Relaxed point defects in Pd7B3 (P63mc)

Each is one defect in a periodic cell, named by the atoms that it adds and removes. Nearby atoms may have rearranged, and its site needn't be the most stable one. Unless it was free, the lattice is the bulk crystal's, which may come from another functional.

One interstitial Se atom (B24Pd56Se), relaxed in r2SCAN with the lattice free:
81
Lattice="-3.8077 6.6514 4.9206 3.8598 -6.6297 4.9314 11.5957 6.6948 0.0716" pbc="T T T"
Pd 10.349 5.817 0.941
B 2.234 1.215 1.288
B 5.484 1.118 1.376
B 3.766 4.058 1.43
Pd 3.911 2.185 2.441
Pd 2.501 -3.047 2.579
Pd 3.905 -0.649 2.567
Pd -1.226 3.54 2.589
Pd 1.546 3.664 2.557
Pd 6.338 3.686 2.58
Pd 9.181 3.681 2.617
Pd 7.891 8.989 2.586
Pd 7.796 6.071 2.68
Pd 1.505 0.82 3.23
Pd 6.263 0.767 3.297
Pd 9.215 0.838 3.35
Pd 3.961 5.028 3.303
Pd 11.692 5.05 3.33
Pd 10.265 7.485 3.361
B 7.735 2.496 3.604
B 3.911 -4.163 3.745
Pd 5.345 7.516 3.722
B 2.24 -1.286 3.816
B 5.554 -1.315 3.778
B 0.165 2.484 3.778
B -1.583 5.342 3.781
B 1.72 5.413 3.758
B 6.119 5.348 3.91
B 9.487 5.393 3.88
B 3.604 9.189 4.226
Pd 3.922 -2.243 4.888
Pd 0.101 4.41 4.881
Pd 7.793 4.407 4.924
Pd 6.422 -3.646 5.014
Pd 11.591 -2.114 4.974
Pd 3.856 0.583 5.01
Pd 2.512 3.014 5.034
Pd 5.256 3.045 5
Pd 10.348 3.224 5.048
Pd 0.073 7.195 5.016
Pd 1.596 9.454 5.026
Pd 12.105 0.682 5.07
Pd 7.841 7.282 5.132
Pd 6.416 9.738 5.107
Pd 9.217 9.726 5.115
Pd 13.05 3.203 5.151
Pd 9.017 -1.127 5.641
Pd 7.571 1.651 5.618
Pd 3.941 -4.992 5.688
Pd 6.261 -0.856 5.712
Pd 1.489 -0.785 5.733
Pd 0.1 1.664 5.709
Pd -2.279 5.816 5.73
Pd 2.511 5.834 5.681
Pd 5.385 5.811 5.844
Pd 10.247 5.937 5.767
Pd 3.987 8.311 6.046
B 5.498 1.211 6.159
B 3.918 4.125 6.228
Se 9.98 1.061 6.26
B 2.244 1.263 6.256
B 6.169 7.942 6.297
B 9.51 7.973 6.296
B 7.838 10.812 6.326
B 13.471 1.531 6.445
B 11.611 4.259 6.404
Pd 3.952 2.204 7.332
Pd 7.837 8.908 7.426
Pd 3.903 -0.622 7.482
Pd 1.486 3.599 7.485
Pd 6.372 3.698 7.456
Pd 9.352 3.938 7.538
B 7.994 2.32 7.553
Pd 7.736 6.113 7.597
Pd 6.336 0.795 8.107
Pd 3.888 4.985 8.138
Pd 1.558 0.84 8.194
Pd 10.33 7.518 8.18
Pd 11.771 5.115 8.31
B 6.051 5.393 8.636
B 9.418 5.612 8.938
